Relaxed point defects in CdRh2O4 (Fd-3m)

Each is one defect in a periodic cell, named by the atoms that it adds and removes. Nearby atoms may have rearranged, and its site needn't be the most stable one. Unless it was free, the lattice is the bulk crystal's, which may come from another functional.

One interstitial He atom (Cd2HeO8Rh4), relaxed in r2SCAN with the lattice free:
15
Lattice="-4.4838 4.4836 -0.1348 0.0001 -4.349 -4.3489 -4.3489 0 4.349" pbc="T T T"
O -2.294 -2.211 -2.3
Rh -6.601 0.23 -2.257
Rh -4.359 -2.012 -2.19
O -4.558 0.053 -2.08
Cd -0.944 -1.077 -0.95
O -4.516 -1.854 -0.173
O -6.423 0.053 -0.215
Rh -6.533 -2.012 -0.015
Rh -4.359 0.163 -0.015
O -4.201 2.179 0.143
O -2.294 0.273 0.185
Cd -7.773 1.403 0.919
O -4.159 0.273 2.049
He -6.533 0.163 2.159
O -6.423 2.537 2.269

One Cd vacancy (Cd11O48Rh24, charge -2), loosely relaxed in r2SCAN:
83
Lattice="-8.7956 -4.3978 4.3978 -4.3978 4.3978 8.7956 -4.3978 8.7956 -4.3978" pbc="T T T"
Rh -4.402 6.624 -2.199
Rh -6.579 8.789 -2.195
O -6.445 6.747 -2.039
O -10.827 4.23 -0.175
O -4.56 6.749 -0.156
O -6.445 8.631 -0.153
Rh -2.175 2.199 0
Rh -8.821 4.393 -0.004
Rh -6.601 6.589 0.003
O -4.255 2.03 0.166
O -6.742 4.554 0.162
O -8.637 6.436 0.157
Cd -7.697 1.098 1.096
Cd -7.697 9.893 1.098
O -4.266 0.146 2.049
O -11.154 2.039 2.038
O -2.367 2.035 2.043
O -8.633 4.555 2.039
O -6.743 6.433 2.039
Rh -4.403 2.185 2.2
Rh -6.597 4.398 2.197
Rh -8.823 6.598 2.199
Rh -10.993 8.778 2.2
O -8.955 -0.155 2.351
O -6.446 2.352 2.358
O -13.366 4.232 2.364
O -4.553 4.233 2.353
O -10.829 6.769 2.363
O -8.951 8.641 2.358
Cd -5.534 -1.132 3.331
Cd -9.924 3.327 3.268
Cd -5.495 7.691 3.301
O -8.964 -2.028 4.229
O -10.842 -0.154 4.238
O -4.557 2.349 4.244
O -6.437 4.245 4.243
O -8.951 6.758 4.242
O -10.835 8.642 4.242
Rh -8.799 -0.018 4.393
Rh -6.604 2.204 4.404
Rh -13.197 4.394 4.371
Rh -4.388 4.394 4.395
Rh -10.994 6.6 4.37
Rh -8.793 8.798 4.4
O -6.757 0.17 4.556
O -8.642 2.069 4.551
O -11.153 4.556 4.559
O -13.036 6.437 4.556
O -6.757 8.94 4.557
O -8.638 10.836 4.554
Cd -12.097 1.098 5.496
Cd -7.697 5.5 5.496
Cd -12.095 9.894 5.495
O -8.637 0.17 6.435
O -6.75 2.069 6.442
O -4.236 4.552 6.429
O -11.153 6.432 6.449
O -8.635 8.941 6.435
O -13.031 4.553 6.45
Rh -8.788 2.204 6.589
Rh -10.996 4.397 6.596
Rh -13.189 6.589 6.592
Rh -15.387 8.789 6.612
Rh -6.599 8.797 6.593
O -10.835 2.351 6.747
O -15.231 6.746 6.747
O -13.345 8.631 6.747
O -8.95 4.246 6.756
O -6.441 6.756 6.752
Cd -9.862 -1.132 7.659
Cd -5.469 3.33 7.724
Cd -9.891 7.691 7.697
O -8.949 2.349 8.635
O -10.84 4.233 8.64
O -13.348 6.748 8.632
Rh -10.992 2.185 8.79
Rh -8.798 4.393 8.804
Rh -15.391 6.622 8.79
O -11.144 0.146 8.926
O -13.026 2.03 8.938
O -6.763 4.553 8.957
O -11.149 2.035 10.825
Rh -13.193 2.199 11.018

One Cd vacancy (Cd11O48Rh24, charge -1, atomic moments summing to 1 μB), loosely relaxed in r2SCAN:
83
Lattice="-8.7956 -4.3978 4.3978 -4.3978 4.3978 8.7956 -4.3978 8.7956 -4.3978" pbc="T T T"
Rh -4.4 6.619 -2.201
Rh -6.58 8.793 -2.199
O -6.443 6.751 -2.039
O -10.812 4.215 -0.19
O -4.56 6.752 -0.158
O -6.442 8.633 -0.156
Rh -2.18 2.199 -0.001
Rh -8.818 4.396 -0.002
Rh -6.6 6.591 0.003
O -4.253 2.03 0.166
O -6.747 4.555 0.162
O -8.637 6.437 0.157
Cd -7.694 1.098 1.094
Cd -7.697 9.894 1.098
O -4.256 0.147 2.047
O -11.154 2.039 2.038
O -2.365 2.036 2.041
O -8.636 4.556 2.039
O -6.747 6.433 2.039
Rh -4.402 2.186 2.201
Rh -6.598 4.396 2.199
Rh -8.818 6.597 2.197
Rh -10.997 8.778 2.196
O -8.956 -0.156 2.351
O -6.444 2.352 2.359
O -13.382 4.215 2.381
O -4.555 4.232 2.355
O -10.811 6.786 2.382
O -8.955 8.64 2.357
Cd -5.527 -1.127 3.323
Cd -9.919 3.322 3.274
Cd -5.493 7.691 3.3
O -8.98 -2.013 4.212
O -10.841 -0.156 4.237
O -4.557 2.349 4.244
O -6.436 4.241 4.243
O -8.953 6.758 4.239
O -10.835 8.64 4.238
Rh -8.799 -0.017 4.393
Rh -6.602 2.201 4.404
Rh -13.194 4.396 4.374
Rh -4.39 4.392 4.396
Rh -10.996 6.597 4.375
Rh -8.794 8.798 4.399
O -6.76 0.162 4.556
O -8.64 2.061 4.552
O -11.154 4.556 4.557
O -13.036 6.438 4.556
O -6.757 8.944 4.556
O -8.638 10.836 4.554
Cd -12.099 1.098 5.499
Cd -7.698 5.496 5.495
Cd -12.095 9.894 5.496
O -8.637 0.162 6.432
O -6.75 2.059 6.442
O -13.031 4.555 6.445
O -4.236 4.555 6.432
O -11.153 6.434 6.446
O -8.636 8.944 6.435
Rh -8.788 2.201 6.59
Rh -10.994 4.396 6.595
Rh -13.19 6.591 6.593
Rh -15.391 8.793 6.612
Rh -6.599 8.797 6.593
O -10.834 2.352 6.748
O -13.349 8.633 6.75
O -8.95 4.241 6.756
O -15.231 6.751 6.75
O -6.441 6.757 6.752
Cd -9.869 -1.127 7.665
Cd -5.473 3.327 7.72
Cd -9.892 7.691 7.699
O -8.948 2.35 8.635
O -10.837 4.232 8.637
O -13.35 6.752 8.633
Rh -10.991 2.186 8.79
Rh -8.796 4.392 8.802
Rh -15.394 6.619 8.793
O -11.145 0.147 8.936
O -13.026 2.03 8.94
O -6.76 4.555 8.956
O -11.151 2.036 10.827
Rh -13.194 2.199 11.013

One Rh vacancy (Cd12O48Rh23, charge -3), loosely relaxed in r2SCAN:
83
Lattice="-8.7956 -4.3978 4.3978 -4.3978 4.3978 8.7956 -4.3978 8.7956 -4.3978" pbc="T T T"
Rh -4.354 6.629 -2.167
O -6.411 6.757 -2.039
O -10.796 4.279 -0.187
O -4.565 6.761 -0.106
O -6.463 8.648 -0.147
Rh -2.202 2.197 -0.001
Rh -8.764 4.396 -0.03
Rh -6.595 6.597 -0.001
O -6.726 4.545 0.144
O -8.626 6.43 0.102
O -4.249 2.039 0.151
Cd -7.715 1.09 1.091
Cd -12.136 5.417 1.054
Cd -7.728 9.871 1.191
O -4.25 0.159 2.033
O -2.357 2.042 2.042
O -8.608 4.513 2.001
O -6.779 6.434 2.036
O -11.095 2.096 2.096
O -9.043 8.539 2.128
Rh -10.967 0.044 2.224
Rh -2.202 0.001 2.202
Rh -4.396 2.199 2.197
Rh -6.589 4.394 2.192
Rh -8.836 6.564 2.163
O -10.891 6.698 2.299
O -8.908 -0.172 2.364
O -6.434 2.354 2.353
O -4.542 4.239 2.363
O -13.377 4.282 2.394
Cd -5.487 -1.092 3.319
Cd -9.85 3.377 3.341
Cd -5.588 7.718 3.331
O -9.057 6.439 4.134
O -11.06 8.541 4.146
O -8.956 -2.043 4.233
O -4.542 2.357 4.243
O -6.434 4.252 4.247
O -10.826 -0.172 4.284
Rh -8.794 -0.001 4.396
Rh -6.589 2.2 4.397
Rh -13.221 4.396 4.426
Rh -4.397 4.396 4.399
Rh -11.027 6.565 4.354
O -6.761 0.172 4.509
O -8.63 2.041 4.559
O -11.189 4.514 4.581
O -13.089 6.431 4.564
O -6.529 9.048 4.648
O -8.531 11.15 4.658
Cd -12.1 1.091 5.474
Cd -7.71 5.575 5.48
Cd -11.999 9.871 5.462
O -8.679 0.172 6.428
O -6.755 2.012 6.435
O -4.246 4.543 6.435
O -11.154 6.434 6.409
O -13.047 4.544 6.464
Rh -6.62 -0.045 6.569
Rh -8.794 2.2 6.6
Rh -10.998 4.394 6.599
Rh -13.192 6.596 6.595
O -13.336 8.648 6.727
O -8.544 9.051 6.666
O -10.837 2.354 6.756
O -8.944 4.252 6.756
O -15.23 6.757 6.781
O -6.434 6.782 6.755
Cd -9.861 7.718 7.602
Cd -9.872 -1.091 7.701
Cd -5.48 3.22 7.71
O -8.946 2.357 8.647
O -10.828 4.238 8.647
O -13.294 6.76 8.625
Rh -10.991 2.199 8.795
Rh -8.793 4.397 8.793
Rh -15.355 6.626 8.837
O -11.157 0.159 8.94
O -13.038 2.039 8.941
O -6.756 4.544 8.943
O -11.148 2.042 10.833
Rh -10.987 0.001 10.987
Rh -13.191 2.197 10.988

One Rh vacancy (Cd12O48Rh23, charge -2, atomic moments summing to 1 μB), loosely relaxed in r2SCAN:
83
Lattice="-8.7956 -4.3978 4.3978 -4.3978 4.3978 8.7956 -4.3978 8.7956 -4.3978" pbc="T T T"
Rh -4.356 6.62 -2.176
O -6.408 6.751 -2.041
O -10.803 4.268 -0.181
O -6.458 8.645 -0.151
O -4.562 6.759 -0.117
Rh -2.203 2.198 -0.003
Rh -8.77 4.397 -0.025
Rh -6.595 6.597 -0.001
O -6.732 4.548 0.147
O -8.628 6.433 0.114
O -4.248 2.039 0.151
Cd -12.14 5.423 1.05
Cd -7.706 1.094 1.092
Cd -7.722 9.873 1.173
O -4.245 0.158 2.034
O -2.357 2.038 2.038
O -8.615 4.526 2.008
O -6.781 6.441 2.04
O -11.097 2.096 2.094
O -9.05 8.536 2.123
Rh -10.973 0.043 2.217
Rh -2.2 -0.001 2.198
Rh -4.396 2.199 2.196
Rh -6.592 4.396 2.195
Rh -8.834 6.574 2.172
Rh -11.012 8.75 2.178
O -10.888 6.698 2.302
O -8.915 -0.168 2.361
O -6.435 2.358 2.357
O -4.547 4.239 2.362
O -13.371 4.269 2.387
Cd -5.489 -1.096 3.309
Cd -9.845 3.371 3.345
Cd -5.57 7.716 3.326
O -9.058 6.459 4.132
O -11.066 8.537 4.14
O -8.958 -2.041 4.231
O -4.543 2.356 4.243
O -6.436 4.25 4.247
O -10.829 -0.168 4.276
Rh -8.794 -0.001 4.396
Rh -6.588 2.199 4.398
Rh -13.215 4.397 4.421
Rh -4.398 4.396 4.399
Rh -11.018 6.574 4.356
O -6.758 0.167 4.517
O -8.628 2.039 4.561
O -11.182 4.527 4.575
O -13.076 6.433 4.562
O -6.523 9.053 4.653
O -8.529 11.131 4.66
Cd -12.098 1.094 5.483
Cd -7.707 5.566 5.483
Cd -12.017 9.873 5.468
O -8.672 0.167 6.431
O -6.75 2.007 6.44
O -4.247 4.545 6.437
O -11.151 6.441 6.408
O -13.042 4.547 6.458
Rh -8.792 2.199 6.601
Rh -10.994 4.396 6.597
Rh -13.192 6.596 6.594
O -13.341 8.645 6.733
O -8.537 9.054 6.671
O -10.833 2.358 6.755
O -8.942 4.25 6.754
O -15.233 6.75 6.783
O -6.44 6.787 6.75
Cd -9.866 7.716 7.62
Cd -9.881 -1.095 7.7
Cd -5.483 3.228 7.708
O -8.946 2.356 8.646
O -10.829 4.239 8.642
O -13.307 6.758 8.628
Rh -10.991 2.198 8.795
Rh -8.792 4.396 8.793
Rh -15.365 6.618 8.835
O -11.157 0.158 8.944
O -13.038 2.039 8.941
O -6.754 4.545 8.942
O -11.152 2.038 10.833
Rh -10.991 -0.001 10.989
Rh -13.193 2.198 10.985

One interstitial O atom (Cd12O49Rh24, charge -2), loosely relaxed in r2SCAN:
85
Lattice="-8.7956 -4.3978 4.3978 -4.3978 4.3978 8.7956 -4.3978 8.7956 -4.3978" pbc="T T T"
Rh -4.4 6.652 -2.224
Rh -2.279 4.443 -2.093
O -6.436 6.753 -2.096
O -10.805 4.286 -0.169
O -4.501 6.824 -0.194
O -6.406 8.634 -0.189
Rh -2.265 2.176 0.043
Rh -8.754 4.393 -0.05
Rh -6.534 6.57 -0.039
O -6.714 4.511 0.118
O -4.287 1.995 0.185
O -8.524 6.368 0.15
O -9.394 8.727 0.945
Cd -7.793 1.049 1.117
Cd -12.039 5.585 1.092
Cd -7.688 9.948 1.111
O -4.256 0.121 2.047
O -8.651 4.503 1.964
O -6.584 6.303 1.981
O -2.411 2.019 2.076
O -11.16 2.09 2.069
Rh -2.207 -0.009 2.187
Rh -4.447 2.166 2.229
Rh -6.601 4.326 2.155
Rh -8.583 6.575 2.209
O -6.496 2.292 2.333
O -13.337 4.307 2.31
O -10.662 6.778 2.282
O -9.061 -0.119 2.434
O -4.586 4.21 2.372
O -7.846 8.385 2.684
Cd -9.919 3.379 3.283
Cd -5.604 7.781 3.263
Cd -5.496 -1.058 3.448
O -10.649 8.679 4.042
O -4.633 2.428 4.242
O -6.487 4.244 4.209
O -9.031 -2.006 4.301
O -11.052 -0.196 4.348
Rh -10.917 6.654 4.317
O -8.866 6.722 4.257
O -7.081 0.205 4.428
Rh -6.708 2.209 4.359
Rh -4.46 4.439 4.409
Rh -13.182 4.458 4.36
Rh -8.622 8.771 4.421
Rh -9 0.046 4.467
O -12.995 6.513 4.489
O -8.594 10.837 4.539
O -8.769 2.092 4.576
O -11.142 4.627 4.552
O -6.633 9.023 4.738
Cd -11.991 9.833 5.361
Cd -7.667 5.472 5.54
Cd -12.188 1.165 5.573
Rh -6.634 0 6.377
O -6.856 2.057 6.387
O -13.043 4.602 6.406
O -11.141 6.489 6.37
O -8.806 0.205 6.529
O -4.272 4.597 6.468
Rh -13.185 6.644 6.54
O -8.729 9.035 6.504
Rh -8.874 2.225 6.621
Rh -11.014 4.45 6.591
O -13.331 8.69 6.682
O -10.908 2.413 6.798
O -8.981 4.272 6.772
O -15.216 6.82 6.753
O -6.503 6.787 6.811
Cd -10.004 -1.092 7.739
Cd -5.514 3.225 7.658
Cd -9.87 7.648 7.684
O -10.869 4.279 8.644
O -13.328 6.748 8.585
O -8.99 2.338 8.659
Rh -11.048 2.246 8.836
Rh -8.822 4.374 8.814
Rh -15.354 6.635 8.814
O -6.774 4.513 8.932
O -11.221 0.213 8.977
O -13.094 2.122 8.987
O -11.192 2.108 10.887
Rh -11 0.06 10.999
Rh -13.248 2.247 11.042

One interstitial O atom (Cd12O49Rh24, charge -1, atomic moments summing to 0.9 μB), loosely relaxed in r2SCAN:
85
Lattice="-8.7956 -4.3978 4.3978 -4.3978 4.3978 8.7956 -4.3978 8.7956 -4.3978" pbc="T T T"
Rh -4.407 6.637 -2.231
Rh -2.272 4.428 -2.125
O -6.442 6.755 -2.079
O -10.809 4.278 -0.161
O -4.517 6.807 -0.2
O -6.409 8.638 -0.184
Rh -2.26 2.18 0.029
Rh -8.762 4.393 -0.036
Rh -6.546 6.577 -0.026
O -6.721 4.523 0.127
O -4.282 2.002 0.174
O -8.548 6.386 0.181
Cd -7.777 1.059 1.113
Cd -12.055 5.567 1.095
O -9.404 8.864 1.079
Cd -7.616 10.015 1.063
O -8.655 4.487 1.98
O -6.608 6.317 2.004
O -4.261 0.131 2.056
O -2.403 2.026 2.065
O -11.171 2.071 2.051
Rh -2.212 -0.007 2.189
Rh -4.439 2.178 2.215
Rh -6.6 4.332 2.164
Rh -8.613 6.55 2.232
O -6.486 2.3 2.336
O -13.345 4.288 2.312
O -10.685 6.782 2.288
O -9.052 -0.122 2.418
O -4.583 4.221 2.365
O -7.965 8.389 2.629
Cd -9.932 3.347 3.284
Cd -5.572 7.767 3.258
Cd -5.47 -1.051 3.467
O -10.689 8.68 4.07
O -4.619 2.429 4.225
O -6.477 4.236 4.213
O -9.022 -2.012 4.288
O -11.019 -0.188 4.314
Rh -10.932 6.642 4.332
O -8.881 6.725 4.271
Rh -8.976 0.034 4.445
O -7.043 0.186 4.441
Rh -6.693 2.208 4.362
Rh -13.18 4.446 4.359
Rh -4.447 4.44 4.403
Rh -8.653 8.775 4.388
O -11.143 4.616 4.55
O -13.001 6.5 4.499
O -8.606 10.833 4.522
O -8.75 2.079 4.573
O -6.66 9.004 4.689
Cd -12.018 9.856 5.392
Cd -7.671 5.458 5.543
Cd -12.172 1.155 5.553
Rh -6.64 0.01 6.424
O -6.846 2.058 6.395
O -13.047 4.602 6.404
O -11.139 6.477 6.375
O -8.767 0.187 6.513
O -4.264 4.597 6.461
O -8.723 9.01 6.461
Rh -8.868 2.216 6.618
Rh -11.016 4.439 6.592
Rh -13.176 6.646 6.551
O -13.333 8.691 6.701
O -10.902 2.399 6.793
O -8.983 4.257 6.774
O -15.203 6.828 6.757
O -6.491 6.776 6.794
Cd -9.992 -1.09 7.733
Cd -5.515 3.253 7.661
Cd -9.877 7.659 7.684
O -10.868 4.274 8.641
O -13.333 6.755 8.594
O -8.989 2.342 8.654
Rh -11.043 2.244 8.833
Rh -8.823 4.378 8.814
Rh -15.362 6.63 8.805
O -6.776 4.521 8.939
O -11.207 0.211 8.978
O -13.086 2.114 8.984
O -11.179 2.113 10.89
Rh -10.999 0.065 11.005
Rh -13.236 2.242 11.034

One interstitial Cd atom (Cd13O48Rh24, charge +2), loosely relaxed in r2SCAN:
85
Lattice="-8.7956 -4.3978 4.3978 -4.3978 4.3978 8.7956 -4.3978 8.7956 -4.3978" pbc="T T T"
Rh -2.236 4.415 -2.189
Rh -4.397 6.62 -2.204
O -6.474 6.778 -2.044
O -4.543 6.788 -0.163
O -6.473 8.671 -0.151
O -10.812 4.292 -0.127
Rh -2.25 2.212 0.008
Rh -8.768 4.426 0.025
Rh -6.56 6.615 0.012
O -8.602 6.518 0.115
O -4.284 2.04 0.187
O -6.728 4.583 0.175
Cd -12.119 5.545 1.079
Cd -7.702 1.079 1.151
Cd -7.446 10.064 1.252
O -6.733 6.458 2.041
O -4.227 0.125 2.085
O -11.171 2.057 2.071
O -2.382 2.058 2.052
O -8.628 4.581 2.051
Rh -2.179 0.031 2.194
Rh -4.422 2.217 2.216
Rh -6.596 4.413 2.22
Rh -8.774 6.607 2.197
O -10.818 6.754 2.336
O -8.922 8.675 2.261
Cd -4.85 -2.027 2.372
O -9.015 -0.15 2.38
O -6.469 2.376 2.394
O -4.567 4.225 2.39
O -13.342 4.264 2.37
Cd -9.907 3.327 3.297
Cd -5.489 7.729 3.299
O -9.02 -2.018 4.24
O -10.913 -0.156 4.247
Cd -4.844 -0.113 4.235
O -8.91 6.756 4.203
O -10.724 8.57 4.164
O -4.573 2.294 4.296
O -6.457 4.253 4.257
Rh -8.882 0.014 4.414
Rh -6.675 2.236 4.434
Rh -13.188 4.432 4.409
Rh -4.428 4.385 4.428
Rh -10.952 6.574 4.379
Rh -8.729 8.807 4.359
O -8.601 10.853 4.546
O -6.887 0.2 4.57
O -8.7 2.07 4.604
O -11.165 4.558 4.57
O -13 6.476 4.579
O -6.707 9.007 4.568
Cd -11.851 9.79 5.348
Cd -12.128 1.113 5.518
Cd -7.722 5.489 5.519
O -11.093 6.447 6.421
O -8.665 8.975 6.391
O -8.668 0.155 6.468
O -6.802 2.044 6.476
O -13.034 4.626 6.456
O -4.265 4.556 6.465
Rh -6.632 0.001 6.586
Rh -8.835 2.193 6.633
Rh -11.002 4.407 6.607
Rh -13.114 6.66 6.624
O -13.312 8.757 6.749
O -10.867 2.367 6.765
O -8.974 4.228 6.787
O -6.51 6.774 6.771
O -15.11 6.857 6.857
Cd -9.914 -1.104 7.723
Cd -5.516 3.298 7.719
Cd -9.88 7.72 7.703
O -10.871 4.235 8.644
O -8.978 2.334 8.722
O -13.296 6.813 8.677
Rh -11.073 2.191 8.782
Rh -8.824 4.405 8.8
Rh -15.345 6.647 8.852
O -11.191 0.148 8.978
O -13.096 2.016 8.951
O -6.782 4.565 8.96
O -11.283 2.055 10.815
Rh -11.023 0.037 11.02
Rh -13.278 2.212 11.005

One interstitial Cd atom (Cd13O48Rh24, charge +1, atomic moments summing to 0.8 μB), loosely relaxed in r2SCAN:
85
Lattice="-8.7956 -4.3978 4.3978 -4.3978 4.3978 8.7956 -4.3978 8.7956 -4.3978" pbc="T T T"
Rh -2.236 4.414 -2.187
Rh -4.384 6.627 -2.201
O -6.423 6.782 -2.042
O -4.535 6.789 -0.164
O -10.812 4.279 -0.129
O -6.442 8.671 -0.149
Rh -2.251 2.214 0.012
Rh -8.767 4.413 0.022
Rh -6.557 6.614 0.015
O -4.282 2.045 0.182
O -6.726 4.581 0.176
O -8.601 6.483 0.17
Cd -12.105 5.55 1.076
Cd -7.698 1.072 1.153
Cd -7.47 10.048 1.228
O -6.733 6.458 2.048
O -4.225 0.172 2.059
O -11.144 2.054 2.062
O -2.374 2.064 2.054
O -8.629 4.578 2.052
Rh -2.174 0.034 2.195
Rh -4.416 2.23 2.214
Rh -6.597 4.417 2.218
Rh -8.772 6.607 2.215
O -10.82 6.759 2.349
O -8.925 8.677 2.291
Cd -4.857 -2.021 2.376
O -9.014 -0.155 2.379
O -6.464 2.38 2.385
O -13.332 4.272 2.363
O -4.571 4.258 2.39
Cd -9.904 3.33 3.294
Cd -5.488 7.728 3.3
O -9.021 -2.022 4.248
O -10.918 -0.154 4.248
Cd -4.857 -0.152 4.216
O -8.925 6.767 4.239
O -10.743 8.586 4.181
O -4.572 2.32 4.29
O -6.459 4.256 4.255
Rh -8.881 0.013 4.412
Rh -6.67 2.236 4.425
Rh -13.181 4.429 4.405
Rh -4.429 4.392 4.426
Rh -10.96 6.583 4.39
Rh -8.741 8.813 4.37
O -8.603 10.858 4.548
O -6.894 0.201 4.573
O -8.694 2.065 4.578
O -11.15 4.564 4.568
O -13.008 6.471 4.577
O -6.716 8.997 4.569
Cd -11.873 9.813 5.374
Cd -12.128 1.118 5.518
Cd -7.721 5.493 5.516
O -13.033 4.595 6.447
O -11.103 6.445 6.429
O -8.661 8.982 6.408
O -8.671 0.16 6.464
O -6.799 2.049 6.467
O -4.272 4.549 6.464
Rh -6.634 0.007 6.594
Rh -8.834 2.2 6.618
Rh -11.001 4.405 6.604
Rh -13.128 6.642 6.623
O -13.318 8.707 6.748
O -10.864 2.368 6.76
O -8.973 4.233 6.768
O -15.13 6.841 6.843
O -6.523 6.776 6.778
Cd -9.909 -1.098 7.727
Cd -5.519 3.294 7.722
Cd -9.883 7.721 7.699
O -10.866 4.236 8.641
O -8.975 2.335 8.67
O -13.304 6.785 8.675
Rh -11.068 2.194 8.783
Rh -8.819 4.405 8.793
Rh -15.348 6.636 8.843
O -11.193 0.15 8.977
O -13.096 2.028 8.958
O -6.775 4.569 8.961
O -11.301 2.05 10.819
Rh -11.026 0.03 11.02
Rh -13.281 2.206 11.007

One interstitial Rh atom (Cd12O48Rh25, charge +3), loosely relaxed in r2SCAN:
85
Lattice="-8.7956 -4.3978 4.3978 -4.3978 4.3978 8.7956 -4.3978 8.7956 -4.3978" pbc="T T T"
Rh -4.401 6.577 -2.215
O -6.433 6.716 -2.078
O -6.375 8.495 -0.322
O -4.545 6.726 -0.187
O -10.82 4.28 -0.116
Rh -2.233 2.177 -0.026
Rh -8.787 4.41 0.021
Rh -6.587 6.537 -0.031
O -4.266 2.013 0.145
O -6.753 4.529 0.178
O -8.622 6.431 0.161
Cd -7.72 1.07 1.116
Cd -12.13 5.525 1.074
Cd -6.659 9.851 1.148
O -4.23 0.14 1.996
O -2.376 2.008 2.015
O -6.756 6.44 2.024
Rh -2.197 -0.038 2.114
O -11.167 2.024 2.069
O -8.633 4.56 2.053
Rh -4.41 2.184 2.165
Rh -6.596 4.398 2.205
Rh -8.798 6.573 2.198
O -13.337 4.212 2.317
O -9.004 -0.148 2.374
O -6.458 2.358 2.361
O -4.566 4.229 2.371
O -10.852 6.755 2.356
O -8.949 8.56 2.435
Cd -5.465 -1.053 3.337
Cd -9.93 3.325 3.275
Cd -5.501 7.66 3.34
O -9.003 -2.02 4.246
O -10.919 -0.189 4.224
O -4.555 2.437 4.158
O -8.975 6.751 4.242
O -10.859 8.636 4.232
O -6.457 4.243 4.252
Rh -13.152 4.362 4.347
Rh -8.887 0.001 4.394
Rh -6.689 2.229 4.37
Rh -4.406 4.423 4.416
Rh -11.005 6.598 4.399
Rh -8.806 8.798 4.417
O -6.896 0.145 4.536
O -8.677 2.05 4.542
O -6.767 8.977 4.546
O -11.157 4.573 4.566
O -13.064 6.445 4.553
O -8.626 10.838 4.56
Cd -12.119 1.085 5.502
Rh -4.742 1.101 5.496
Cd -7.734 5.493 5.521
Cd -12.13 9.92 5.467
O -8.678 0.153 6.44
O -13.089 4.573 6.429
O -11.153 6.44 6.424
O -8.661 8.943 6.428
O -6.9 2.054 6.45
O -4.224 4.592 6.458
Rh -6.693 -0.026 6.621
Rh -8.892 2.2 6.588
Rh -11.035 4.403 6.604
Rh -13.148 6.651 6.634
Rh -6.629 8.782 6.592
O -9.015 4.222 6.736
O -6.457 6.746 6.738
O -10.925 2.371 6.776
O -13.331 8.679 6.785
O -15.164 6.919 6.901
Cd -5.472 3.26 7.648
Cd -9.958 -1.093 7.683
Cd -9.897 7.69 7.7
O -8.999 2.352 8.608
O -10.865 4.247 8.636
O -13.334 6.774 8.669
Rh -11.024 2.22 8.814
Rh -8.82 4.38 8.769
O -6.771 4.528 8.892
Rh -15.385 6.627 8.855
O -11.167 0.176 8.986
O -13.049 2.045 8.989
O -11.158 2.096 10.863
Rh -10.987 0.08 11.033
Rh -13.21 2.22 11.016

One interstitial Rh atom (Cd12O48Rh25, charge +1), loosely relaxed in r2SCAN:
85
Lattice="-8.7956 -4.3978 4.3978 -4.3978 4.3978 8.7956 -4.3978 8.7956 -4.3978" pbc="T T T"
Rh -4.393 6.568 -2.222
O -6.422 6.706 -2.088
O -6.345 8.509 -0.329
O -4.528 6.727 -0.195
O -10.802 4.289 -0.102
Rh -2.237 2.164 -0.036
Rh -8.771 4.414 0.032
Rh -6.571 6.544 -0.039
O -4.263 2.005 0.137
O -6.74 4.523 0.188
O -8.612 6.432 0.166
Cd -7.716 1.071 1.128
Cd -12.126 5.531 1.069
Cd -6.729 9.818 1.184
O -4.222 0.137 1.984
O -2.367 2 2.002
O -6.741 6.438 2.025
Rh -2.178 -0.051 2.099
O -11.166 2.008 2.068
O -8.626 4.555 2.06
Rh -4.403 2.183 2.165
Rh -6.592 4.397 2.211
Rh -8.79 6.576 2.204
O -13.315 4.205 2.302
O -9.01 -0.139 2.378
O -6.455 2.356 2.363
O -4.565 4.229 2.371
O -10.847 6.752 2.352
O -8.969 8.56 2.428
Cd -9.953 3.335 3.256
Cd -5.488 7.673 3.325
Cd -5.448 -1.005 3.382
O -9.007 -2.021 4.248
O -10.953 -0.198 4.221
O -4.56 2.436 4.16
O -8.967 6.744 4.247
O -10.852 8.64 4.232
O -6.453 4.243 4.256
Rh -13.141 4.362 4.336
Rh -8.921 0.002 4.4
Rh -6.725 2.224 4.375
Rh -4.399 4.427 4.418
Rh -10.996 6.6 4.397
Rh -8.799 8.791 4.409
O -6.949 0.155 4.544
O -8.739 2.057 4.536
O -6.752 8.973 4.543
O -11.136 4.579 4.573
O -13.05 6.449 4.558
O -8.619 10.831 4.556
Cd -12.127 1.085 5.504
Rh -4.785 1.101 5.491
Cd -7.736 5.481 5.518
Cd -12.125 9.922 5.458
O -6.952 2.043 6.442
O -13.082 4.585 6.424
O -11.116 6.438 6.419
O -8.661 8.937 6.426
O -8.742 0.138 6.454
O -4.213 4.607 6.462
Rh -6.726 -0.026 6.615
Rh -8.924 2.192 6.589
Rh -11.035 4.407 6.603
Rh -13.127 6.667 6.643
Rh -6.635 8.775 6.589
O -9.019 4.215 6.728
O -6.459 6.736 6.73
O -10.96 2.372 6.788
O -13.305 8.698 6.797
O -15.122 6.926 6.889
Cd -5.453 3.215 7.596
Cd -9.981 -1.125 7.717
Cd -9.894 7.692 7.703
O -9.007 2.346 8.612
O -10.864 4.257 8.642
O -13.313 6.78 8.681
Rh -11.03 2.23 8.826
Rh -8.815 4.377 8.761
Rh -15.366 6.634 8.85
O -6.763 4.513 8.858
O -11.157 0.191 8.997
O -13.053 2.056 8.993
O -11.153 2.134 10.877
Rh -10.963 0.099 11.049
Rh -13.206 2.227 11.015
